Relaxed structures from a DFT study of an adatom of Se on free-standing monolayer WSe2 (2H) under 2% biaxial compression

They can include metastable forms and reference structures, such as a clean host or a free molecule. Learned potentials proposed many of the starting structures, and made any amorphous part.

A slab (Se73W36, charge -2), relaxed in r2SCAN+rVV10:
109
Lattice="19.3992 0 0 -9.6996 16.8002 0 0 0 19" pbc="T T F"
Se 0.009 1.861 6.487
Se 3.22 1.873 6.618
Se 6.469 1.858 6.6
Se 9.709 1.86 6.604
Se 12.949 1.858 6.6
Se 16.198 1.873 6.618
Se -1.606 4.636 6.618
Se 1.625 4.636 6.618
Se 4.861 4.662 6.6
Se 8.092 4.66 6.601
Se 11.327 4.66 6.601
Se 14.558 4.662 6.601
Se 0.01 7.445 6.604
Se -3.217 7.457 6.6
Se 3.237 7.457 6.6
Se 6.475 7.461 6.601
Se 9.709 7.461 6.602
Se 12.944 7.461 6.602
Se -4.84 10.261 6.604
Se -1.606 10.258 6.604
Se 1.626 10.258 6.604
Se 4.859 10.261 6.604
Se 8.093 10.262 6.602
Se 11.326 10.262 6.602
Se -6.457 13.068 6.6
Se -3.225 13.063 6.604
Se 0.01 13.061 6.602
Se 3.245 13.063 6.604
Se 6.477 13.069 6.6
Se 9.709 13.059 6.601
Se -8.095 15.874 6.618
Se -4.854 15.869 6.604
Se -1.61 15.862 6.604
Se 1.629 15.862 6.604
Se 4.874 15.869 6.604
Se 8.114 15.875 6.618
W 3.234 -0.001 8.295
W 16.184 -0.001 8.296
W 0.01 0.103 8.296
W -1.512 2.74 8.297
W 1.532 2.739 8.296
W 4.869 2.806 8.292
W 8.088 2.792 8.29
W 11.331 2.792 8.29
W 14.55 2.806 8.293
W 0.01 5.584 8.296
W 3.258 5.597 8.292
W 6.476 5.594 8.29
W 9.709 5.594 8.29
W 12.942 5.594 8.29
W 16.161 5.596 8.293
W -4.835 8.392 8.29
W -1.602 8.389 8.292
W 1.622 8.389 8.292
W 4.855 8.392 8.29
W 8.092 8.395 8.29
W 11.326 8.395 8.29
W -6.457 11.2 8.29
W -3.223 11.195 8.291
W 0.01 11.195 8.292
W 3.242 11.195 8.291
W 6.476 11.2 8.29
W 9.709 11.194 8.29
W -4.842 14.001 8.292
W -1.606 13.994 8.292
W 1.625 13.994 8.292
W 4.862 14.001 8.293
W 8.098 13.981 8.293
W 11.32 13.981 8.293
W -3.23 16.793 8.292
W 0.01 16.794 8.291
W 3.25 16.793 8.292
Se 3.226 1.873 9.982
Se 6.47 1.859 9.983
Se 9.709 1.862 9.976
Se 12.949 1.859 9.984
Se 16.192 1.873 9.982
Se -1.609 4.641 9.982
Se 1.629 4.641 9.982
Se 4.862 4.662 9.983
Se 8.092 4.661 9.979
Se 11.327 4.661 9.979
Se 14.557 4.662 9.983
Se 0.01 7.446 9.984
Se -3.219 7.457 9.984
Se 3.238 7.456 9.984
Se 6.476 7.46 9.979
Se 9.709 7.461 9.978
Se 12.943 7.46 9.979
Se -4.841 10.261 9.977
Se -1.606 10.258 9.98
Se 1.626 10.258 9.98
Se 4.861 10.261 9.976
Se 8.093 10.261 9.979
Se 11.325 10.262 9.979
Se -6.458 13.067 9.984
Se -3.225 13.063 9.98
Se 0.01 13.061 9.981
Se 3.245 13.063 9.98
Se 6.478 13.067 9.984
Se 9.709 13.059 9.983
Se -8.092 15.87 9.982
Se -4.853 15.869 9.983
Se -1.61 15.862 9.979
Se 1.629 15.862 9.98
Se 4.872 15.869 9.984
Se 8.111 15.87 9.982
Se 0.01 1.861 10.116
Se 0.001 1.862 12.513

A slab (Se73W36, charge -2), relaxed in r2SCAN+rVV10:
109
Lattice="19.3992 0 0 -9.6996 16.8002 0 0 0 19" pbc="T T F"
Se -0.014 1.858 6.61
Se 3.226 1.866 6.617
Se 6.465 1.863 6.62
Se 9.701 1.863 6.621
Se 12.94 1.865 6.618
Se 16.181 1.858 6.616
Se -1.616 4.649 6.63
Se 1.612 4.662 6.617
Se 4.848 4.665 6.619
Se 8.083 4.665 6.619
Se 11.319 4.665 6.62
Se 14.555 4.662 6.618
Se -3.228 7.459 6.627
Se -0.004 7.459 6.626
Se 3.23 7.467 6.62
Se 6.465 7.467 6.619
Se 9.701 7.467 6.619
Se 12.937 7.467 6.621
Se -4.848 10.267 6.625
Se -1.616 10.266 6.626
Se 1.616 10.267 6.625
Se 4.848 10.269 6.62
Se 8.083 10.269 6.619
Se 11.319 10.269 6.62
Se -6.471 13.074 6.626
Se -3.233 13.067 6.625
Se 0 13.067 6.626
Se 3.237 13.074 6.626
Se 6.469 13.073 6.617
Se 9.697 13.073 6.616
Se -8.098 15.876 6.629
Se -4.858 15.867 6.626
Se -1.616 15.865 6.626
Se 1.626 15.866 6.627
Se 4.866 15.875 6.63
Se 8.084 15.884 6.609
W 3.225 0.006 8.312
W 6.463 -0.001 8.311
W 9.703 -0.001 8.311
W 12.941 0.006 8.313
W 16.196 0.013 8.329
W 19.371 0.016 8.328
W 1.597 2.789 8.294
W 4.848 2.798 8.305
W 8.083 2.798 8.308
W 11.319 2.798 8.306
W 14.566 2.791 8.296
W 17.786 2.768 8.329
W 0.002 5.59 8.313
W 3.231 5.599 8.305
W 6.466 5.599 8.306
W 9.701 5.599 8.306
W 12.936 5.599 8.306
W 16.165 5.59 8.313
W -4.847 8.398 8.312
W -1.616 8.401 8.314
W 1.614 8.398 8.311
W 4.848 8.401 8.308
W 8.083 8.401 8.306
W 11.318 8.401 8.308
W -6.467 11.203 8.311
W -3.232 11.201 8.314
W -0.001 11.201 8.314
W 3.234 11.203 8.311
W 6.466 11.202 8.305
W 9.7 11.202 8.304
W -4.849 14 8.313
W -1.616 13.999 8.314
W 1.616 14 8.314
W 4.86 14.004 8.312
W 8.083 14.023 8.293
W 11.306 14.004 8.311
Se 3.216 1.872 9.995
Se 6.461 1.867 9.997
Se 9.704 1.868 9.997
Se 12.949 1.871 9.997
Se -1.616 4.649 10.007
Se 1.613 4.649 9.996
Se 4.847 4.664 9.993
Se 8.083 4.667 9.995
Se 11.32 4.665 9.993
Se 14.554 4.65 9.997
Se -3.232 7.457 10
Se -0.001 7.457 10
Se 3.232 7.462 9.997
Se 6.467 7.466 9.995
Se 9.699 7.467 9.995
Se 12.934 7.463 9.997
Se -4.852 10.266 9.999
Se -1.616 10.266 10.004
Se 1.619 10.265 9.999
Se 4.853 10.27 9.997
Se 8.083 10.27 9.992
Se 11.313 10.271 9.997
Se -6.475 13.073 9.999
Se -3.234 13.067 10.004
Se 0.001 13.067 10.004
Se 3.242 13.072 9.999
Se 6.48 13.079 9.995
Se 9.686 13.079 9.995
Se -8.099 15.876 10.006
Se -4.859 15.871 9.999
Se -1.617 15.869 9.999
Se 1.626 15.87 10
Se 4.866 15.875 10.007
Se -0.036 1.844 10.076
Se 16.198 1.848 10.068
Se 8.085 15.91 10.076
Se 17.809 0.914 12.391

A slab (Se73W36), relaxed in HSE06:
109
Lattice="19.3288 0 0 -9.6644 16.7392 0 0 0 19" pbc="T T F"
Se -0.003 1.871 6.73
Se 3.224 1.871 6.731
Se 6.443 1.859 6.744
Se 9.665 1.859 6.741
Se 12.886 1.859 6.741
Se 16.108 1.86 6.743
Se 1.611 4.65 6.747
Se 11.275 4.65 6.741
Se -1.611 4.654 6.741
Se 4.833 4.653 6.742
Se 8.054 4.65 6.741
Se 14.497 4.65 6.741
Se -3.22 7.44 6.743
Se 0.001 7.441 6.744
Se 3.221 7.44 6.744
Se 6.442 7.44 6.743
Se 9.664 7.439 6.741
Se 12.886 7.439 6.741
Se -4.829 10.227 6.742
Se -1.61 10.23 6.744
Se 1.611 10.229 6.746
Se 4.831 10.229 6.744
Se 8.051 10.227 6.742
Se 11.275 10.23 6.744
Se -6.435 13.011 6.731
Se -3.221 13.019 6.747
Se 0.001 13.018 6.744
Se 3.221 13.018 6.744
Se 6.443 13.019 6.747
Se 9.656 13.012 6.731
Se -4.821 15.806 6.731
Se -1.607 15.808 6.742
Se 1.611 15.808 6.743
Se 4.828 15.808 6.741
Se 8.043 15.806 6.73
Se -8.054 15.809 6.775
W 3.261 0.022 8.422
W 9.665 0.001 8.428
W 12.885 0.001 8.428
W 19.289 0.023 8.421
W -1.606 2.794 8.426
W 1.611 2.782 8.427
W 4.828 2.794 8.426
W 8.055 2.79 8.426
W 11.275 2.79 8.427
W 14.496 2.79 8.426
W -3.222 5.58 8.428
W -0.002 5.581 8.429
W 3.224 5.581 8.429
W 6.444 5.58 8.428
W 9.664 5.58 8.427
W 12.886 5.58 8.427
W -4.832 8.369 8.428
W -1.61 8.37 8.43
W 1.611 8.369 8.43
W 4.832 8.37 8.43
W 8.054 8.369 8.428
W 11.275 8.368 8.427
W -6.437 11.161 8.427
W -3.221 11.157 8.429
W 0 11.16 8.43
W 3.222 11.16 8.43
W 6.443 11.157 8.429
W 9.659 11.161 8.426
W 1.611 13.948 8.43
W 11.275 13.904 8.422
W -4.839 13.953 8.428
W -1.608 13.95 8.429
W 4.83 13.951 8.429
W 8.06 13.953 8.427
W -3.22 16.734 8.427
W 6.441 16.733 8.426
Se -8.054 15.809 10.027
Se -0.004 1.864 10.12
Se 3.226 1.865 10.12
Se 6.443 1.86 10.11
Se 9.665 1.861 10.113
Se 12.886 1.861 10.113
Se 16.108 1.86 10.109
Se 1.611 4.646 10.111
Se 8.055 4.649 10.113
Se 11.275 4.65 10.112
Se 14.496 4.649 10.113
Se -1.612 4.651 10.114
Se 4.834 4.651 10.114
Se -3.222 7.439 10.114
Se 0 7.439 10.116
Se 3.222 7.439 10.116
Se 6.444 7.439 10.114
Se 9.665 7.439 10.113
Se 12.885 7.439 10.113
Se -4.832 10.227 10.114
Se -1.611 10.229 10.116
Se 1.611 10.229 10.115
Se 4.833 10.23 10.116
Se 8.053 10.227 10.114
Se 11.275 10.229 10.11
Se -6.441 13.013 10.12
Se -3.224 13.021 10.111
Se 0 13.019 10.116
Se 3.222 13.02 10.116
Se 6.446 13.021 10.111
Se 9.662 13.013 10.12
Se -4.826 15.81 10.12
Se -1.608 15.81 10.114
Se 1.611 15.81 10.114
Se 4.83 15.81 10.114
Se 8.048 15.811 10.12
Se -8.042 15.804 12.27

A slab (Se73W36, charge -1, net moment 1 μB), relaxed in HSE06:
109
Lattice="19.3288 0 0 -9.6644 16.7392 0 0 0 19" pbc="T T F"
Se 0.002 1.853 6.631
Se 3.221 1.853 6.631
Se 6.443 1.86 6.63
Se 9.665 1.859 6.632
Se 12.887 1.859 6.631
Se 16.109 1.859 6.63
Se -1.608 4.648 6.631
Se 1.611 4.644 6.633
Se 4.83 4.648 6.631
Se 8.053 4.65 6.632
Se 11.276 4.65 6.632
Se 14.498 4.65 6.631
Se -3.221 7.44 6.633
Se 0.001 7.439 6.633
Se 3.221 7.439 6.633
Se 6.443 7.44 6.633
Se 9.664 7.44 6.632
Se 12.887 7.44 6.632
Se -4.832 10.232 6.631
Se -1.611 10.23 6.633
Se 1.611 10.229 6.634
Se 4.833 10.23 6.633
Se 8.054 10.232 6.631
Se 11.275 10.23 6.63
Se -6.448 13.024 6.631
Se -3.226 13.022 6.633
Se 0 13.019 6.633
Se 3.223 13.019 6.633
Se 6.449 13.022 6.633
Se 9.67 13.024 6.631
Se -8.054 15.81 6.59
Se -4.838 15.812 6.631
Se -1.613 15.808 6.631
Se 1.611 15.809 6.633
Se 4.835 15.808 6.631
Se 8.061 15.811 6.631
W 6.444 0.003 8.315
W 9.663 -0.001 8.316
W 12.888 -0.001 8.316
W 16.107 0.002 8.315
W 1.611 2.783 8.317
W 4.836 2.79 8.315
W 8.054 2.79 8.316
W 11.276 2.789 8.316
W 14.498 2.789 8.315
W 17.716 2.789 8.315
W -3.219 5.578 8.316
W 0.002 5.578 8.317
W 3.221 5.578 8.317
W 6.441 5.578 8.317
W 9.664 5.58 8.316
W 12.887 5.58 8.316
W -4.832 8.372 8.316
W -1.61 8.37 8.318
W 1.611 8.369 8.318
W 4.832 8.37 8.318
W 8.054 8.372 8.317
W 11.276 8.37 8.316
W -3.222 11.161 8.317
W 0 11.159 8.318
W 3.222 11.159 8.318
W 6.444 11.161 8.317
W 9.666 11.157 8.315
W 12.884 11.157 8.315
W -1.613 13.949 8.317
W 1.611 13.949 8.318
W 4.835 13.949 8.317
W -8.053 13.98 8.312
W -4.837 13.952 8.316
W 8.06 13.952 8.317
W -9.638 16.724 8.313
W -6.47 16.724 8.312
Se 0.001 1.85 10.005
Se 3.222 1.85 10.005
Se 6.442 1.859 10.001
Se 9.664 1.86 10.001
Se 12.888 1.86 10.001
Se 16.11 1.859 10.001
Se -1.608 4.645 10.002
Se 1.611 4.641 10.002
Se 4.83 4.646 10.003
Se 8.054 4.649 10.001
Se 11.276 4.65 10.001
Se 14.498 4.648 10.001
Se -3.222 7.439 10.001
Se 0.001 7.438 10.003
Se 3.222 7.438 10.003
Se 6.444 7.439 10.001
Se 9.665 7.44 10.001
Se 12.886 7.44 10.001
Se -4.834 10.233 10.002
Se -1.612 10.231 10.003
Se 1.611 10.229 10.003
Se 4.834 10.231 10.003
Se 8.056 10.233 10.003
Se 11.275 10.231 10.001
Se -6.45 13.024 10.005
Se -3.228 13.024 10.002
Se -0.001 13.02 10.003
Se 3.224 13.02 10.003
Se 6.451 13.023 10.002
Se 9.673 13.024 10.005
Se -8.055 15.81 10.036
Se -4.84 15.813 10.005
Se -1.615 15.809 10.002
Se 1.611 15.81 10.001
Se 4.837 15.809 10.002
Se 8.063 15.813 10.005
Se -8.083 15.825 12.41

A slab (Se73W36, charge -1, net moment 1 μB), relaxed in HSE06:
109
Lattice="19.3288 0 0 -9.6644 16.7392 0 0 0 19" pbc="T T F"
Se 0.001 1.853 6.629
Se 3.221 1.853 6.629
Se 6.443 1.86 6.629
Se 9.664 1.859 6.63
Se 12.887 1.859 6.63
Se 16.108 1.86 6.629
Se -1.608 4.648 6.629
Se 1.611 4.644 6.632
Se 4.83 4.648 6.629
Se 8.053 4.649 6.63
Se 11.276 4.649 6.631
Se 14.498 4.65 6.63
Se -3.221 7.44 6.632
Se 0.001 7.439 6.632
Se 3.221 7.439 6.632
Se 6.442 7.44 6.632
Se 9.664 7.44 6.63
Se 12.886 7.44 6.63
Se -4.832 10.232 6.629
Se -1.611 10.23 6.632
Se 1.611 10.229 6.632
Se 4.833 10.23 6.632
Se 8.054 10.232 6.629
Se 11.275 10.229 6.629
Se -6.449 13.023 6.629
Se -3.227 13.022 6.631
Se -0.001 13.019 6.632
Se 3.222 13.019 6.632
Se 6.448 13.022 6.631
Se 9.67 13.023 6.629
Se -8.054 15.809 6.588
Se -4.839 15.812 6.629
Se -1.613 15.808 6.629
Se 1.611 15.808 6.632
Se 4.835 15.808 6.629
Se 8.06 15.812 6.629
W 6.444 0.003 8.314
W 9.663 -0.001 8.315
W 12.888 -0.001 8.315
W 16.107 0.003 8.314
W 1.611 2.783 8.315
W 4.835 2.789 8.314
W 8.054 2.789 8.314
W 11.275 2.789 8.315
W 14.497 2.789 8.314
W 17.716 2.789 8.314
W -3.219 5.578 8.315
W 0.002 5.578 8.316
W 3.22 5.578 8.316
W 6.441 5.578 8.315
W 9.664 5.58 8.315
W 12.887 5.58 8.315
W -4.832 8.372 8.315
W -1.61 8.37 8.316
W 1.611 8.369 8.317
W 4.832 8.37 8.316
W 8.054 8.371 8.315
W 11.275 8.37 8.314
W -3.222 11.161 8.316
W 0 11.159 8.317
W 3.222 11.159 8.317
W 6.444 11.161 8.316
W 9.666 11.157 8.314
W 12.884 11.157 8.314
W -1.613 13.949 8.316
W 1.611 13.948 8.316
W 4.835 13.949 8.316
W -8.054 13.98 8.31
W -4.838 13.952 8.315
W 8.059 13.952 8.315
W -9.638 16.724 8.31
W -6.469 16.724 8.31
Se 0.001 1.85 10.004
Se 3.221 1.85 10.003
Se 6.442 1.859 10
Se 9.663 1.86 10
Se 12.887 1.86 10
Se 16.109 1.859 10
Se -1.608 4.646 10.001
Se 1.611 4.641 10
Se 4.83 4.645 10.001
Se 8.053 4.648 10
Se 11.276 4.649 10
Se 14.498 4.648 10
Se -3.222 7.439 9.999
Se 0 7.438 10.001
Se 3.221 7.438 10.001
Se 6.444 7.439 9.999
Se 9.665 7.44 10
Se 12.886 7.44 10
Se -4.834 10.233 10.001
Se -1.612 10.231 10.001
Se 1.611 10.229 10.002
Se 4.834 10.23 10.001
Se 8.056 10.233 10.001
Se 11.275 10.231 10
Se -6.451 13.024 10.003
Se -3.229 13.024 10
Se -0.002 13.02 10.001
Se 3.223 13.02 10.001
Se 6.451 13.023 10
Se 9.672 13.024 10.003
Se -8.053 15.81 10.033
Se -4.841 15.814 10.003
Se -1.615 15.809 10.001
Se 1.611 15.81 9.999
Se 4.837 15.809 10.001
Se 8.063 15.813 10.003
Se -8.047 15.815 12.412

A slab (Se73W36, charge -2), relaxed in HSE06:
109
Lattice="19.3288 0 0 -9.6644 16.7392 0 0 0 19" pbc="T T F"
Se -8.053 15.809 6.487
Se 0.002 1.83 6.619
Se 3.22 1.829 6.62
Se 6.445 1.861 6.596
Se 9.664 1.859 6.595
Se 12.887 1.859 6.595
Se 16.106 1.861 6.595
Se -1.604 4.643 6.595
Se 1.611 4.631 6.599
Se 4.826 4.643 6.595
Se 8.053 4.649 6.595
Se 11.275 4.65 6.595
Se 14.498 4.65 6.595
Se -3.221 7.44 6.597
Se 0.001 7.436 6.597
Se 3.221 7.436 6.597
Se 6.443 7.439 6.597
Se 9.664 7.441 6.595
Se 12.887 7.441 6.595
Se -4.834 10.238 6.595
Se -1.613 10.232 6.598
Se 1.611 10.229 6.596
Se 4.836 10.232 6.597
Se 8.057 10.238 6.595
Se 11.276 10.227 6.595
Se -6.468 13.036 6.62
Se -3.237 13.028 6.6
Se -0.003 13.021 6.598
Se 3.225 13.021 6.597
Se 6.459 13.028 6.599
Se 9.69 13.036 6.62
Se -4.859 15.822 6.62
Se -1.619 15.807 6.596
Se 1.611 15.809 6.597
Se 4.841 15.807 6.595
Se 8.081 15.823 6.619
W 6.454 0.015 8.286
W 16.098 0.015 8.285
W 1.611 2.782 8.29
W 4.851 2.791 8.285
W 8.055 2.79 8.28
W 11.275 2.789 8.279
W 14.496 2.79 8.279
W 17.7 2.791 8.285
W -3.217 5.577 8.279
W 0.005 5.574 8.283
W 3.217 5.574 8.283
W 6.439 5.577 8.28
W 9.664 5.58 8.279
W 12.887 5.58 8.279
W -4.832 8.375 8.28
W -1.61 8.37 8.28
W 1.611 8.37 8.28
W 4.832 8.37 8.28
W 8.054 8.375 8.28
W 11.275 8.368 8.28
W 9.673 11.143 8.285
W 12.878 11.143 8.285
W -3.224 11.166 8.283
W 0.001 11.159 8.281
W 3.221 11.159 8.28
W 6.446 11.166 8.283
W -1.617 13.948 8.283
W 1.611 13.949 8.28
W 4.84 13.948 8.282
W -4.838 13.953 8.291
W 8.061 13.953 8.29
W -8.053 14.065 8.298
W -9.564 16.682 8.297
W -6.543 16.681 8.298
W -0.004 16.736 8.28
W 3.226 16.736 8.28
Se -0.003 1.842 9.973
Se 3.225 1.842 9.973
Se 6.448 1.863 9.972
Se 9.665 1.86 9.965
Se 12.886 1.86 9.965
Se 16.103 1.863 9.971
Se -1.607 4.646 9.97
Se 1.611 4.637 9.972
Se 4.829 4.646 9.971
Se 8.054 4.65 9.965
Se 11.275 4.65 9.963
Se 14.497 4.649 9.964
Se -3.222 7.439 9.962
Se 0.001 7.437 9.965
Se 3.221 7.437 9.965
Se 6.444 7.439 9.962
Se 9.665 7.439 9.965
Se 12.886 7.439 9.965
Se -4.833 10.234 9.971
Se -1.612 10.231 9.965
Se 1.611 10.229 9.965
Se 4.834 10.231 9.965
Se 8.055 10.235 9.97
Se 11.275 10.223 9.972
Se -6.46 13.025 9.973
Se -3.232 13.025 9.972
Se -0.002 13.02 9.965
Se 3.224 13.02 9.965
Se 6.454 13.026 9.972
Se 9.682 13.026 9.973
Se -4.846 15.821 9.974
Se -1.616 15.808 9.971
Se 1.611 15.81 9.962
Se 4.838 15.808 9.97
Se 8.068 15.821 9.973
Se -8.054 15.809 10.126
Se -8.063 15.809 12.513

A slab (Se73W36, charge -2), relaxed in HSE06:
109
Lattice="19.3288 0 0 -9.6644 16.7392 0 0 0 19" pbc="T T F"
Se -8.052 15.806 6.488
Se 0.003 1.826 6.62
Se 3.221 1.827 6.62
Se 6.446 1.858 6.596
Se 9.665 1.856 6.597
Se 12.888 1.856 6.597
Se 16.106 1.858 6.596
Se -1.603 4.64 6.596
Se 1.612 4.629 6.6
Se 4.827 4.64 6.596
Se 8.054 4.647 6.597
Se 11.276 4.647 6.597
Se 14.499 4.646 6.597
Se -3.22 7.436 6.599
Se 0.002 7.433 6.599
Se 3.222 7.433 6.599
Se 6.444 7.436 6.599
Se 9.665 7.437 6.597
Se 12.888 7.437 6.597
Se -4.833 10.235 6.596
Se -1.613 10.229 6.599
Se 1.612 10.226 6.597
Se 4.836 10.229 6.599
Se 8.057 10.235 6.596
Se 11.276 10.224 6.596
Se -6.467 13.033 6.62
Se -3.236 13.025 6.6
Se -0.002 13.018 6.599
Se 3.226 13.018 6.599
Se 6.46 13.025 6.6
Se 9.691 13.033 6.62
Se -4.858 15.82 6.62
Se -1.618 15.804 6.596
Se 1.612 15.806 6.599
Se 4.842 15.804 6.596
Se 8.082 15.82 6.62
W 6.454 0.012 8.286
W 16.098 0.012 8.286
W 1.612 2.779 8.291
W 4.851 2.788 8.286
W 8.056 2.787 8.281
W 11.276 2.786 8.281
W 14.497 2.787 8.281
W 17.701 2.788 8.286
W -3.216 5.574 8.281
W 0.006 5.571 8.284
W 3.218 5.571 8.284
W 6.439 5.574 8.281
W 9.665 5.577 8.281
W 12.887 5.577 8.281
W -4.831 8.372 8.281
W -1.609 8.367 8.282
W 1.612 8.367 8.282
W 4.833 8.367 8.282
W 8.055 8.372 8.281
W 11.276 8.365 8.281
W 9.674 11.14 8.286
W 12.879 11.14 8.286
W -3.223 11.163 8.284
W 0.002 11.156 8.282
W 3.222 11.156 8.282
W 6.447 11.163 8.284
W -4.838 13.95 8.291
W -1.617 13.945 8.284
W 1.612 13.946 8.282
W 4.84 13.945 8.284
W 8.061 13.95 8.291
W -8.053 14.062 8.298
W -9.563 16.678 8.298
W -6.542 16.679 8.298
W -0.003 16.733 8.281
W 3.227 16.733 8.281
Se -0.002 1.838 9.973
Se 3.226 1.838 9.974
Se 6.449 1.86 9.973
Se 9.666 1.857 9.966
Se 12.887 1.857 9.967
Se 16.104 1.86 9.973
Se -1.606 4.642 9.972
Se 1.612 4.634 9.973
Se 4.829 4.642 9.972
Se 8.055 4.647 9.966
Se 11.276 4.647 9.965
Se 14.498 4.646 9.966
Se -3.221 7.436 9.964
Se 0.002 7.434 9.966
Se 3.222 7.434 9.966
Se 6.445 7.436 9.964
Se 9.666 7.436 9.966
Se 12.887 7.436 9.966
Se -4.833 10.232 9.972
Se -1.611 10.228 9.966
Se 1.612 10.226 9.967
Se 4.835 10.228 9.966
Se 8.057 10.232 9.972
Se 11.276 10.221 9.973
Se -6.459 13.023 9.974
Se -3.231 13.023 9.973
Se -0.001 13.017 9.966
Se 3.225 13.017 9.967
Se 6.455 13.022 9.973
Se 9.683 13.023 9.974
Se -4.845 15.818 9.974
Se -1.615 15.805 9.972
Se 1.612 15.807 9.964
Se 4.839 15.805 9.972
Se 8.069 15.818 9.974
Se -8.051 15.806 10.127
Se -8.035 15.808 12.512

A slab (Se73W36), relaxed in rev-vdW-DF2:
109
Lattice="19.4298 0 0 -9.7149 16.8267 0 0 0 19" pbc="T T F"
Se -0.003 1.883 6.703
Se 3.241 1.883 6.702
Se 6.476 1.869 6.722
Se 9.716 1.869 6.72
Se 12.952 1.869 6.72
Se 16.192 1.869 6.722
Se -1.62 4.679 6.719
Se 1.619 4.676 6.725
Se 4.859 4.679 6.719
Se 8.096 4.675 6.72
Se 11.334 4.674 6.721
Se 14.572 4.675 6.72
Se -3.237 7.479 6.723
Se 0.001 7.48 6.723
Se 3.238 7.48 6.723
Se 6.475 7.479 6.722
Se 9.714 7.478 6.72
Se 12.954 7.478 6.72
Se -4.854 10.28 6.719
Se -1.617 10.283 6.723
Se 1.619 10.283 6.726
Se 4.856 10.283 6.723
Se 8.092 10.279 6.719
Se 11.334 10.284 6.722
Se -6.466 13.079 6.702
Se -3.237 13.087 6.725
Se 0.001 13.086 6.723
Se 3.237 13.086 6.723
Se 6.475 13.087 6.725
Se 9.705 13.079 6.702
Se -4.845 15.887 6.702
Se -1.614 15.89 6.719
Se 1.619 15.89 6.723
Se 4.853 15.89 6.719
Se 8.083 15.888 6.702
Se -8.096 15.892 6.75
W 3.283 0.026 8.412
W 9.715 0.001 8.427
W 12.953 0.001 8.427
W 19.385 0.026 8.412
W -1.613 2.809 8.423
W 1.619 2.795 8.422
W 4.852 2.809 8.423
W 8.097 2.805 8.425
W 11.334 2.804 8.426
W 14.571 2.805 8.425
W -3.239 5.609 8.427
W -0.003 5.61 8.428
W 3.241 5.611 8.428
W 6.478 5.609 8.427
W 9.714 5.609 8.426
W 12.954 5.609 8.426
W -4.858 8.412 8.427
W -1.618 8.414 8.43
W 1.619 8.413 8.431
W 4.857 8.414 8.429
W 8.096 8.412 8.427
W 11.334 8.412 8.425
W -6.47 11.221 8.423
W -3.238 11.214 8.428
W -0.001 11.218 8.431
W 3.239 11.218 8.431
W 6.477 11.214 8.428
W 9.708 11.221 8.423
W -4.866 14.027 8.422
W -1.616 14.024 8.428
W 1.619 14.021 8.43
W 4.855 14.024 8.428
W 8.104 14.027 8.422
W 11.334 13.971 8.412
W -3.238 16.819 8.423
W 6.476 16.819 8.423
Se -8.095 15.892 10.029
Se -0.003 1.872 10.137
Se 3.241 1.872 10.137
Se 6.475 1.868 10.126
Se 9.714 1.87 10.132
Se 12.954 1.87 10.132
Se 16.193 1.869 10.126
Se -1.621 4.674 10.133
Se 1.619 4.669 10.129
Se 4.859 4.674 10.133
Se 8.096 4.673 10.132
Se 11.334 4.674 10.131
Se 14.572 4.673 10.132
Se -3.239 7.478 10.133
Se 0 7.478 10.136
Se 3.239 7.478 10.136
Se 6.478 7.478 10.133
Se 9.716 7.478 10.132
Se 12.952 7.478 10.132
Se -4.858 10.282 10.133
Se -1.62 10.283 10.137
Se 1.619 10.283 10.136
Se 4.858 10.283 10.136
Se 8.096 10.282 10.133
Se 11.334 10.285 10.126
Se -6.476 13.084 10.137
Se -3.243 13.09 10.129
Se 0 13.088 10.137
Se 3.239 13.088 10.136
Se 6.481 13.09 10.129
Se 9.715 13.084 10.137
Se -4.854 15.894 10.137
Se -1.618 15.893 10.133
Se 1.619 15.893 10.133
Se 4.857 15.893 10.133
Se 8.092 15.894 10.137
Se -8.093 15.892 12.298
